Relaxed crystal structures

Ho2Zn6Si3 (P-62m), relaxed in r2SCAN:
{"group": "P-62m", "cell": {"a": 7.386, "c": 3.949}, "sites": [["Ho", "2c", "1/3", "2/3", 0], ["Zn", "3f", 0.1929, 0, 0], ["Zn", "3g", 0.7051, 0, 0.5], ["Si", "3g", 0.3804, 0, 0.5]]}

Ho5Si2B8 (P4/mbm), relaxed in r2SCAN:
{"group": "P4/mbm", "cell": {"a": 7.194, "c": 8.03}, "sites": [["Ho", "2a", 0, 0, 0], ["Ho", "8k", 0.319, 0.819, 0.2761], ["Si", "4g", 0.1153, 0.6153, 0], ["B", "4e", 0, 0, 0.3368], ["B", "4h", 0.0906, 0.5906, 0.5], ["B", "8j", 0.1722, 0.0392, 0.5]]}

Ho4Si3B8 (P4/mbm), relaxed in r2SCAN:
{"group": "P4/mbm", "cell": {"a": 7.115, "c": 7.7}, "sites": [["Si", "2a", 0, 0, 0], ["Ho", "8k", 0.3192, 0.8192, 0.2654], ["Si", "4g", 0.1169, 0.6169, 0], ["B", "4e", 0, 0, 0.3363], ["B", "4h", 0.0888, 0.5888, 0.5], ["B", "8j", 0.1748, 0.0398, 0.5]]}

Ho4Si3B8 (P21), no spin, relaxed in r2SCAN:
{"group": "P2_1", "cell": {"a": 7.095, "b": 7.098, "c": 7.875, "beta": 88.04}, "sites": [["Ho", "2a", 0.078, 0.819, 0.2701], ["Ho", "2a", 0.4312, 0.1912, 0.266], ["Ho", "2a", 0.9471, 0.3365, 0.27], ["Ho", "2a", 0.5716, 0.6857, 0.2643], ["Si", "2a", 0.7826, 0.032, 0.0531], ["Si", "2a", 0.8726, 0.617, -0.002], ["Si", "2a", 0.6456, 0.3752, 0.0033], ["B", "2a", 0.7576, 0.0123, 0.3256], ["B", "2a", 0.2583, 0.5079, 0.3519], ["B", "2a", 0.8399, 0.5984, 0.5003], ["B", "2a", 0.6628, 0.4207, 0.4996], ["B", "2a", 0.9232, 0.0495, 0.4934], ["B", "2a", 0.7101, 0.1841, 0.4924], ["B", "2a", 0.5746, 0.9699, 0.4902], ["B", "2a", 0.7878, 0.8353, 0.4909]]}

Ho4Si2As3 (P-3m1), relaxed in r2SCAN:
{"group": "P-3m1", "cell": {"a": 4.042, "c": 14.126}, "sites": [["Si", "2d", "1/3", "2/3", 0.9868], ["Ho", "2c", 0, 0, 0.1448], ["As", "2d", "1/3", "2/3", 0.2628], ["Ho", "2d", "1/3", "2/3", 0.619], ["As", "1b", 0, 0, 0.5]]}

Ho14Si4As13 (P-3m1), relaxed in r2SCAN:
{"group": "P-3m1", "cell": {"a": 4.05, "c": 50.882}, "sites": [["Si", "2c", 0, 0, 0.0231], ["Si", "2d", "1/3", "2/3", 0.0359], ["Ho", "2d", "2/3", "1/3", 0.073], ["As", "2c", 0, 0, 0.1047], ["Ho", "2d", "1/3", "2/3", 0.1384], ["As", "2d", "2/3", "1/3", 0.1706], ["Ho", "2c", 0, 0, 0.204], ["As", "2d", "1/3", "2/3", 0.2365], ["Ho", "2d", "2/3", "1/3", 0.2697], ["As", "2c", 0, 0, 0.3024], ["Ho", "2d", "1/3", "2/3", 0.3354], ["As", "2d", "2/3", "1/3", 0.3683], ["Ho", "2c", 0, 0, 0.4012], ["As", "2d", "1/3", "2/3", 0.4341], ["Ho", "2d", "2/3", "1/3", 0.4671], ["As", "1b", 0, 0, 0.5]]}

Ho14Si3As13 (P-3m1), relaxed in r2SCAN:
{"group": "P-3m1", "cell": {"a": 4.057, "c": 98.546}, "sites": [["Si", "2c", 0, 0, 0.012], ["Si", "2d", "1/3", "2/3", 0.0177], ["Ho", "2d", "2/3", "1/3", 0.038], ["As", "2d", "1/3", "2/3", 0.0548], ["Ho", "2c", 0, 0, 0.0719], ["As", "2d", "2/3", "1/3", 0.0887], ["Ho", "2d", "1/3", "2/3", 0.1058], ["As", "2c", 0, 0, 0.1227], ["Ho", "2d", "2/3", "1/3", 0.1397], ["As", "2d", "1/3", "2/3", 0.1566], ["Ho", "2c", 0, 0, 0.1737], ["As", "2d", "2/3", "1/3", 0.1906], ["Ho", "2d", "1/3", "2/3", 0.2076], ["As", "2c", 0, 0, 0.2246], ["Ho", "2d", "2/3", "1/3", 0.2416], ["As", "2d", "1/3", "2/3", 0.2586], ["Ho", "2c", 0, 0, 0.2756], ["As", "2d", "2/3", "1/3", 0.2926], ["Ho", "2d", "1/3", "2/3", 0.3095], ["As", "2c", 0, 0, 0.3265], ["Ho", "2d", "2/3", "1/3", 0.3435], ["As", "2d", "1/3", "2/3", 0.3605], ["Ho", "2c", 0, 0, 0.3775], ["As", "2d", "2/3", "1/3", 0.3945], ["Ho", "2d", "1/3", "2/3", 0.4115], ["As", "2c", 0, 0, 0.4285], ["Ho", "2d", "2/3", "1/3", 0.4455], ["As", "2d", "1/3", "2/3", 0.4624], ["Ho", "2c", 0, 0, 0.4793], ["Si", "2d", "2/3", "1/3", 0.4981]]}

Ho14Si4As13 (R-3m), no spin, relaxed in r2SCAN:
{"group": "R-3m", "cell": {"a": 4.043, "c": 153.304}, "sites": [["Si", "6c", 0, 0, 0.0077], ["Si", "6c", 0, 0, 0.3448], ["Ho", "6c", 0, 0, 0.6911], ["As", "6c", 0, 0, 0.3687], ["Ho", "6c", 0, 0, 0.0464], ["As", "6c", 0, 0, 0.7239], ["Ho", "6c", 0, 0, 0.4015], ["As", "6c", 0, 0, 0.0791], ["Ho", "6c", 0, 0, 0.7567], ["As", "6c", 0, 0, 0.4343], ["Ho", "6c", 0, 0, 0.1119], ["As", "6c", 0, 0, 0.7895], ["Ho", "6c", 0, 0, 0.4672], ["As", "6c", 0, 0, 0.1448], ["Ho", "6c", 0, 0, 0.8224], ["As", "3b", 0, 0, 0.5]]}

Ho14Si3As13 (P-6m2), relaxed in r2SCAN:
{"group": "P-6m2", "cell": {"a": 4.059, "c": 98.469}, "sites": [["Si", "2g", 0, 0, 0.0122], ["Si", "2h", "1/3", "2/3", 0.0191], ["Ho", "2i", "2/3", "1/3", 0.0385], ["As", "2g", 0, 0, 0.0548], ["Ho", "2h", "1/3", "2/3", 0.0723], ["As", "2i", "2/3", "1/3", 0.0888], ["Ho", "2g", 0, 0, 0.1061], ["As", "2h", "1/3", "2/3", 0.1228], ["Ho", "2i", "2/3", "1/3", 0.1399], ["As", "2g", 0, 0, 0.1568], ["Ho", "2h", "1/3", "2/3", 0.1739], ["As", "2i", "2/3", "1/3", 0.1908], ["Ho", "2g", 0, 0, 0.2078], ["As", "2h", "1/3", "2/3", 0.2248], ["Ho", "2i", "2/3", "1/3", 0.2418], ["As", "2g", 0, 0, 0.2588], ["Ho", "2h", "1/3", "2/3", 0.2758], ["As", "2i", "2/3", "1/3", 0.2928], ["Ho", "2g", 0, 0, 0.3098], ["As", "2h", "1/3", "2/3", 0.3268], ["Ho", "2i", "2/3", "1/3", 0.3438], ["As", "2g", 0, 0, 0.3608], ["Ho", "2h", "1/3", "2/3", 0.3778], ["As", "2i", "2/3", "1/3", 0.3947], ["Ho", "2g", 0, 0, 0.4118], ["As", "2h", "1/3", "2/3", 0.4287], ["Ho", "2i", "2/3", "1/3", 0.4458], ["As", "2g", 0, 0, 0.4626], ["Ho", "2h", "1/3", "2/3", 0.4796], ["Si", "1b", 0, 0, 0.5], ["Si", "1f", "2/3", "1/3", 0.5]]}
